Relaxed point defects in InAl3N4 (Cm)

Each is one defect in a periodic cell, named by the atoms that it adds and removes. Nearby atoms may have rearranged, and its site needn't be the most stable one. Unless it was free, the lattice is the bulk crystal's, which may come from another functional.

Ag in place of one In atom (AgAl27In8N36, charge +1, atomic moments summing to 0.8 μB), relaxed in HSE06:
72
Lattice="0 -9.6072 0 9.1687 0 4.9334 -8.4925 -4.8036 4.9261" pbc="T T T"
In 0.002 -6.43 0.008
In 0.001 -3.182 0.009
N 1.859 -6.4 1.007
N 1.859 -3.198 1.006
N 1.891 -9.593 1.056
N -1.517 -9.598 1.5
N -1.502 -6.4 1.466
N -1.502 -3.197 1.466
Al -1.324 -11.227 2.499
Al 4.511 -9.605 2.476
Al -1.331 -7.979 2.498
Al 4.538 -6.401 2.482
Al -1.342 -4.799 2.484
Al 4.532 -3.2 2.48
Al -4.516 -11.199 2.86
Al 1.334 -9.6 2.897
Al -4.516 -8.014 2.857
Al 1.369 -6.399 2.872
Al -4.51 -4.8 2.861
Al 1.37 -3.201 2.873
N -5.493 -12.81 3.425
N 0.385 -11.214 3.442
N -5.5 -9.606 3.424
N 6.247 -9.613 3.419
N 0.382 -7.995 3.439
N -5.497 -6.402 3.418
N 6.279 -6.413 3.43
N 0.387 -4.8 3.424
N 6.271 -3.202 3.424
N -2.804 -11.194 3.613
N 3.057 -9.608 3.627
N -2.811 -8.007 3.613
N 3.079 -6.407 3.62
N -2.807 -4.793 3.616
N 3.078 -3.192 3.623
In -2.602 -12.803 4.921
In 3.275 -11.208 4.939
In -2.598 -9.6 4.932
In 3.281 -8.002 4.93
In -2.612 -6.398 4.912
Ag -8.469 -4.837 4.929
In 3.303 -4.8 4.912
Al -5.731 -12.783 5.382
Al 0.146 -11.212 5.407
Al -5.734 -9.604 5.386
Al 6.029 -9.606 5.37
Al 0.144 -8.003 5.4
Al -5.736 -6.421 5.373
Al 6.042 -6.403 5.397
Al 0.153 -4.805 5.387
Al 6.04 -3.199 5.395
N 5.147 -11.202 5.936
N -0.739 -9.607 5.948
N 5.149 -8.01 5.933
N -0.756 -6.402 5.933
N 5.153 -4.801 5.94
N -0.744 -12.815 5.953
N -4.115 -12.806 6.389
N 1.766 -11.224 6.431
N -4.113 -9.604 6.396
N 1.771 -8.003 6.412
N -4.122 -6.398 6.387
N 1.789 -4.805 6.38
Al 1.942 -9.608 7.424
Al 1.982 -6.387 7.381
Al 1.979 -3.235 7.405
Al -1.292 -12.833 7.785
Al -1.246 -9.609 7.797
Al -1.305 -6.397 7.761
N 0.463 -12.854 8.541
N 0.45 -6.418 8.48
N 0.47 -9.606 8.57

Ag in place of one In atom (AgAl27In8N36, atomic moments summing to 1.5 μB), loosely relaxed in HSE06:
72
Lattice="0 -9.6072 0 9.1687 0 4.9334 -8.4925 -4.8036 4.9261" pbc="T T T"
N 1.857 -6.402 1.007
N 1.857 -3.203 1.005
N 1.903 -9.604 1.086
N -1.507 -9.604 1.52
N -1.501 -6.404 1.467
N -1.503 -3.198 1.466
Al -1.32 -11.217 2.491
Al 4.5 -9.606 2.478
Al -1.321 -7.993 2.491
Al 4.537 -6.403 2.478
Al -1.339 -4.801 2.474
Al 4.535 -3.201 2.48
Al -4.513 -11.204 2.862
Al 1.347 -9.606 2.889
Al -4.513 -8.011 2.861
Al 1.366 -6.406 2.868
Al -4.52 -4.803 2.859
Al 1.365 -3.2 2.866
N -5.497 -12.81 3.42
N -5.498 -9.608 3.419
N 6.233 -9.611 3.408
N -5.498 -6.405 3.419
N 6.27 -6.41 3.424
N 0.389 -4.804 3.42
N 6.269 -3.204 3.423
N 0.389 -11.216 3.451
N 0.39 -7.999 3.45
N -2.803 -11.201 3.616
N 3.062 -9.606 3.648
N -2.804 -8.008 3.614
N 3.078 -6.41 3.619
N -2.81 -4.8 3.606
N 3.075 -3.192 3.619
In 3.286 -11.209 4.942
In -2.596 -9.604 4.929
In 3.287 -8.002 4.94
In -2.614 -6.399 4.914
Ag -8.44 -4.813 4.939
In 3.296 -4.8 4.912
In -2.612 -3.202 4.916
Al -5.755 -12.807 5.388
Al 0.15 -11.217 5.407
Al -5.743 -9.606 5.383
Al 6.063 -9.607 5.37
Al 0.15 -7.998 5.407
Al -5.754 -6.404 5.388
Al 6.047 -6.407 5.394
Al 0.149 -4.805 5.381
Al 6.044 -3.2 5.393
N 5.158 -11.202 5.938
N 5.159 -8.011 5.938
N -0.759 -6.398 5.926
N 5.151 -4.804 5.935
N -0.756 -3.211 5.929
N -0.737 -9.608 5.951
N -4.122 -12.806 6.385
N 1.775 -11.216 6.419
N -4.116 -9.605 6.391
N 1.777 -7.999 6.416
N -4.121 -6.406 6.388
N 1.783 -4.802 6.374
Al 1.933 -9.606 7.427
Al 1.943 -6.38 7.41
Al 1.944 -3.227 7.411
Al -1.274 -12.833 7.779
Al -1.237 -9.61 7.806
Al -1.273 -6.389 7.776
N 0.443 -12.829 8.499
N 0.442 -6.389 8.491
N 0.473 -9.608 8.583
In 0.675 -11.264 9.857
In 0.674 -7.948 9.853

Ag in place of one In atom (AgAl27In8N36, charge -1, atomic moments summing to 0.8 μB), relaxed in HSE06:
72
Lattice="0 -9.6072 0 9.1687 0 4.9334 -8.4925 -4.8036 4.9261" pbc="T T T"
N 1.86 -6.403 1
N 1.99 -9.601 1.075
N -1.569 -9.602 1.524
N -1.509 -6.402 1.465
N -1.508 -3.195 1.465
Al -1.354 -11.177 2.467
Al 4.486 -9.601 2.468
Al -1.353 -8.027 2.466
Al 4.541 -6.397 2.477
Al -1.345 -4.798 2.467
Al 4.54 -3.198 2.477
Al 1.363 -9.602 2.841
Al -4.519 -11.206 2.858
Al -4.519 -8 2.857
Al 1.361 -6.408 2.858
Al -4.525 -4.799 2.857
Al 1.36 -3.191 2.857
N -5.499 -12.807 3.412
N 0.383 -11.208 3.429
N -5.502 -9.604 3.416
N 6.224 -9.605 3.408
N 0.384 -7.999 3.429
N -5.5 -6.4 3.412
N 6.271 -6.4 3.425
N 0.386 -4.8 3.412
N 6.27 -3.202 3.424
N -2.819 -11.211 3.627
N -2.819 -7.992 3.626
N 3.073 -6.403 3.613
N -2.815 -4.797 3.602
N 3.072 -3.191 3.613
N 3.061 -9.602 3.654
In 3.281 -11.204 4.937
In -2.603 -9.601 4.917
In 3.281 -7.998 4.936
In -2.61 -6.392 4.914
Ag -8.419 -4.799 4.937
In 3.293 -4.797 4.909
In -2.609 -3.203 4.916
Al -5.74 -12.824 5.392
Al 0.15 -11.209 5.389
Al -5.748 -9.602 5.381
Al 6.074 -9.603 5.396
Al 0.15 -7.996 5.389
Al -5.741 -6.38 5.392
Al 6.041 -6.405 5.392
Al 0.15 -4.8 5.378
Al 6.041 -3.195 5.392
N -0.742 -9.603 5.943
N -6.634 -7.998 5.925
N 5.141 -7.996 5.934
N -0.753 -6.394 5.918
N 5.146 -4.8 5.931
N -0.752 -3.205 5.92
N 5.141 -1.604 5.935
N -4.1 -12.787 6.393
N 1.769 -11.208 6.409
N -4.117 -9.601 6.389
N 1.769 -7.995 6.408
N -4.1 -6.414 6.393
N 1.783 -4.798 6.367
Al 1.926 -9.601 7.423
Al 1.935 -6.373 7.414
Al 1.938 -3.223 7.414
Al -1.273 -12.834 7.78
Al -1.232 -9.603 7.804
Al -1.273 -6.375 7.778
N 0.44 -12.814 8.482
N 0.437 -6.39 8.478
N 0.473 -9.601 8.587
In 0.672 -11.27 9.853
In 0.67 -7.929 9.852

Ag in place of one In atom (AgAl27In8N36, charge -2), relaxed in HSE06:
72
Lattice="0 -9.6072 0 9.1687 0 4.9334 -8.4925 -4.8036 4.9261" pbc="T T T"
Ag 0.076 -9.612 0.123
N 1.866 -6.403 1.006
N 1.866 -3.205 1.006
N -1.512 -6.4 1.475
N -1.512 -3.204 1.474
N -1.614 -9.606 1.559
Al -1.353 -11.183 2.464
Al 4.486 -9.606 2.462
Al -1.353 -8.029 2.464
Al 4.547 -6.398 2.481
Al -1.347 -4.802 2.47
Al 4.546 -3.206 2.481
Al 1.369 -9.608 2.827
Al -4.517 -11.213 2.858
Al -4.517 -8.003 2.857
Al 1.364 -6.411 2.856
Al -4.532 -4.804 2.863
Al 1.363 -3.196 2.856
N -5.497 -12.807 3.411
N 0.387 -11.213 3.431
N -5.497 -9.608 3.416
N 6.221 -9.608 3.402
N 0.387 -8.003 3.431
N -5.496 -6.409 3.411
N 6.263 -6.397 3.431
N 0.388 -4.804 3.414
N 6.262 -3.212 3.43
N -2.819 -11.221 3.633
N -2.819 -7.992 3.632
N 3.075 -6.402 3.615
N -2.819 -4.802 3.607
N 3.075 -3.2 3.615
N 3.066 -9.605 3.654
In 3.285 -11.207 4.934
In -2.598 -9.606 4.916
In 3.285 -8.002 4.934
In -2.607 -6.396 4.922
In 3.288 -4.801 4.921
In -2.606 -3.208 4.924
Al -5.743 -12.825 5.39
Al 0.159 -11.215 5.396
Al -5.748 -9.608 5.383
Al 6.078 -9.607 5.386
Al 0.159 -8 5.396
Al -5.742 -6.39 5.39
Al 6.044 -6.406 5.393
Al 0.153 -4.804 5.386
Al 6.044 -3.201 5.392
N -0.738 -9.608 5.947
N 5.143 -7.997 5.933
N -0.751 -6.398 5.912
N 5.144 -4.804 5.938
N -0.749 -3.211 5.915
N 5.143 -1.611 5.934
N -6.447 -4.805 6.012
N -4.097 -12.784 6.395
N 1.782 -11.206 6.398
N -4.114 -9.606 6.387
N 1.783 -8.006 6.397
N -4.096 -6.427 6.395
N 1.782 -4.802 6.374
Al 1.906 -12.828 7.439
Al 1.917 -9.606 7.428
Al 1.906 -6.384 7.437
Al -1.238 -12.832 7.801
Al -1.215 -9.607 7.82
Al -1.24 -6.384 7.798
N 0.436 -12.772 8.476
N 0.434 -6.441 8.47
N 0.481 -9.605 8.601
In 0.672 -11.291 9.851
In 0.672 -7.917 9.851

Ag in place of one In atom (AgAl27In8N36, charge +2), loosely relaxed in HSE06:
72
Lattice="0 -9.6072 0 9.1687 0 4.9334 -8.4925 -4.8036 4.9261" pbc="T T T"
In 0.023 -6.392 0.077
In 0.026 -3.205 0.072
Ag 0.117 -9.554 0.449
N 2.082 -0.004 1.123
N -1.495 -3.167 1.45
N -1.656 -9.602 1.541
N -1.498 -6.431 1.456
Al -1.364 -11.173 2.504
Al 4.385 -9.609 2.482
Al -1.367 -8.034 2.508
Al 4.554 -6.426 2.466
Al -1.329 -4.8 2.472
Al 4.555 -3.183 2.466
Al -4.487 -4.806 2.837
Al -4.514 -11.214 2.876
Al 1.362 -9.609 2.907
Al -4.514 -8.003 2.876
Al 1.371 -6.434 2.88
Al 1.369 -3.174 2.88
N -5.491 -9.609 3.435
N 6.083 -9.611 3.444
N -5.497 -6.382 3.414
N 6.333 -6.438 3.441
N 0.399 -4.804 3.38
N -5.499 -3.23 3.414
N 6.328 -3.176 3.439
N 0.371 -11.217 3.46
N 0.374 -7.999 3.463
N 3.092 -6.448 3.587
N -2.787 -4.8 3.589
N 3.089 -3.161 3.587
N -2.82 -11.224 3.652
N 3.019 -9.61 3.736
N -2.823 -7.988 3.654
In 3.408 -4.803 4.797
In -2.589 -9.606 4.929
In -2.58 -6.382 4.913
In -2.578 -3.22 4.914
In 3.252 -11.23 4.98
In 3.252 -7.986 4.978
Al 0.196 -4.806 5.332
Al -5.688 -12.836 5.385
Al 0.138 -11.219 5.426
Al -5.691 -9.609 5.377
Al 5.981 -9.606 5.421
Al 0.14 -7.998 5.426
Al -5.689 -6.383 5.382
Al 6.041 -6.429 5.4
Al 6.041 -3.179 5.399
N -6.611 -11.231 5.911
N -6.61 -7.985 5.911
N 5.195 -4.804 5.917
N -0.733 -9.609 5.966
N 5.111 -7.984 5.96
N -0.725 -6.374 5.972
N -0.724 -3.237 5.973
N 5.113 -1.623 5.96
N 1.902 -4.806 6.211
N -4.063 -12.804 6.392
N -4.092 -9.608 6.418
N -4.064 -6.411 6.391
N 1.729 -11.257 6.508
N 1.731 -7.961 6.507
Al 2.052 -6.295 7.325
Al 2.053 -3.316 7.323
Al 1.961 -9.607 7.454
Al -1.456 -12.922 7.74
Al -1.455 -6.301 7.739
Al -1.233 -9.609 7.799
N 0.362 -5.458 8.185
N 0.355 -4.17 8.186
N 0.481 -9.604 8.604
